Relaxed structures: Fm-3m Al(100) on R32 Ni3Se2(10-11)

9 cells of Al(100) on 4 of Ni3Se2(10-11), with [01-1] along [1-10-1]; the film is strained by −0.1% and −1.3% in the plane and +0.9% along its normal. The learned potential PET-MAD placed the film on the substrate, for up to three pairs of terminations. DFT then relaxed up to 6 Å on each side of the interface, with the rest of the substrate held and the rest of the film rigid, and the same atoms of each slab alone.

The interface (Al54Ni36Se24), relaxed in r2SCAN+rVV10:
114
Lattice="8.3799 0 0 -0.0966 8.3793 0 0 0 36" pbc="T T F"
Se 0.953 0.864 6.579
Se 5.143 0.864 6.579
Se 0.904 5.054 6.579
Se 5.095 5.054 6.579
Ni 0.007 2.937 6.889
Ni 4.197 2.937 6.889
Ni -0.041 7.127 6.889
Ni 4.149 7.127 6.889
Ni 3.053 0.894 7.726
Ni 7.243 0.894 7.726
Ni 3.005 5.084 7.726
Ni 7.194 5.084 7.726
Se 2.983 3.002 8.844
Se 7.173 3.002 8.844
Ni 0.927 4.16 8.819
Ni 5.117 4.16 8.819
Se 2.935 7.192 8.844
Se 7.125 7.192 8.844
Ni 0.879 8.35 8.819
Ni 5.069 8.35 8.819
Se 1.015 1.037 10.869
Se 5.205 1.037 10.869
Ni 4.098 3.101 10.897
Ni 8.288 3.101 10.897
Se 0.967 5.226 10.869
Se 5.157 5.226 10.869
Ni 4.049 7.29 10.897
Ni 8.239 7.29 10.897
Ni 3.093 0.988 11.939
Ni 7.283 0.988 11.939
Ni 3.045 5.178 11.939
Ni 7.235 5.178 11.939
Se 3.036 3.07 13.02
Se 7.226 3.069 13.017
Ni 0.951 4.147 12.961
Ni 5.136 4.149 12.971
Se 2.986 7.267 13.024
Se 7.164 7.264 13.009
Ni 0.896 8.342 12.965
Ni 5.088 8.353 12.983
Se 1.02 5.23 15.041
Se 1.049 1.012 15.071
Se 5.256 1.047 15.092
Ni -0.032 3.116 15.071
Ni 4.154 3.107 15.102
Se 5.195 5.214 15.052
Ni 4.115 7.313 15.096
Ni 8.271 7.281 15.063
Ni 7.238 5.172 16.142
Ni 3.113 0.994 16.187
Ni 7.337 1.014 16.201
Ni 3.14 5.172 16.16
Se 3.006 3.087 17.151
Se 7.288 3.111 17.185
Se 3.049 7.235 17.169
Se 7.16 7.242 17.157
Ni 0.917 8.154 17.24
Ni 5.218 0.08 17.345
Ni 0.967 4.255 17.266
Ni 5.174 4.405 17.878
Al 0.911 6.06 19.03
Al 3.802 5.914 19.316
Al 1.003 0.527 19.438
Al 3.862 0.479 19.366
Al 6.513 0.482 19.387
Al 0.939 3.294 19.431
Al 6.442 5.928 19.353
Al 3.833 3.223 19.53
Al 6.461 3.236 19.585
Al 2.308 7.397 21.236
Al 2.343 4.645 21.316
Al 7.944 4.655 21.326
Al 5.094 7.394 21.32
Al 7.893 7.41 21.25
Al 2.38 1.842 21.352
Al 5.16 1.798 21.435
Al 7.953 1.838 21.359
Al 5.131 4.637 21.492
Al 0.991 0.42 23.272
Al 3.774 0.416 23.295
Al 6.58 0.42 23.296
Al 0.961 3.236 23.286
Al 3.739 3.229 23.325
Al 6.559 3.231 23.316
Al 0.933 6.037 23.262
Al 3.711 6.037 23.314
Al 6.523 6.038 23.318
Al 2.372 1.833 25.311
Al 5.165 1.833 25.311
Al 7.958 1.833 25.311
Al 2.34 4.626 25.311
Al 5.133 4.626 25.311
Al 7.926 4.626 25.311
Al 2.307 7.419 25.311
Al 5.101 7.419 25.311
Al 7.894 7.419 25.311
Al 0.989 0.436 27.337
Al 3.782 0.436 27.337
Al 6.576 0.436 27.337
Al 0.957 3.229 27.337
Al 3.75 3.229 27.337
Al 6.543 3.229 27.337
Al 0.925 6.022 27.337
Al 3.718 6.022 27.337
Al 6.511 6.022 27.337
Al 2.37 1.831 29.377
Al 5.163 1.831 29.377
Al 7.957 1.831 29.377
Al 2.338 4.624 29.377
Al 5.131 4.624 29.377
Al 7.924 4.624 29.377
Al 2.305 7.417 29.377
Al 5.099 7.417 29.377
Al 7.892 7.417 29.377

The strained slab of Fm-3m Al(100) alone (Al54), relaxed in r2SCAN+rVV10:
54
Lattice="8.3799 0 0 -0.0966 8.3793 0 0 0 24" pbc="T T F"
Al 0.993 0.418 7.113
Al 3.786 0.418 7.113
Al 6.58 0.418 7.113
Al 0.961 3.211 7.113
Al 3.754 3.211 7.113
Al 6.548 3.211 7.113
Al 0.929 6.005 7.113
Al 3.722 6.005 7.113
Al 6.515 6.005 7.113
Al 2.374 1.815 9.076
Al 5.167 1.815 9.076
Al 7.96 1.815 9.076
Al 2.342 4.608 9.076
Al 5.135 4.608 9.076
Al 7.928 4.608 9.076
Al 2.309 7.401 9.076
Al 5.103 7.401 9.076
Al 7.896 7.401 9.076
Al 0.993 0.418 10.991
Al 3.787 0.418 10.991
Al 6.58 0.418 10.991
Al 0.961 3.212 10.991
Al 3.754 3.212 10.991
Al 6.548 3.212 10.991
Al 0.929 6.005 10.991
Al 3.722 6.005 10.991
Al 6.516 6.005 10.991
Al 2.374 1.815 13.014
Al 5.167 1.815 13.014
Al 7.961 1.815 13.014
Al 2.342 4.608 13.014
Al 5.135 4.608 13.014
Al 7.928 4.608 13.014
Al 2.309 7.402 13.014
Al 5.103 7.402 13.014
Al 7.896 7.402 13.014
Al 0.991 0.418 15.04
Al 3.785 0.418 15.04
Al 6.578 0.418 15.04
Al 0.959 3.211 15.04
Al 3.752 3.211 15.04
Al 6.546 3.211 15.04
Al 0.927 6.004 15.04
Al 3.72 6.004 15.04
Al 6.513 6.004 15.04
Al 2.372 1.813 17.08
Al 5.165 1.813 17.08
Al 7.959 1.813 17.08
Al 2.34 4.606 17.08
Al 5.133 4.606 17.08
Al 7.926 4.606 17.08
Al 2.308 7.399 17.08
Al 5.101 7.399 17.08
Al 7.894 7.399 17.08
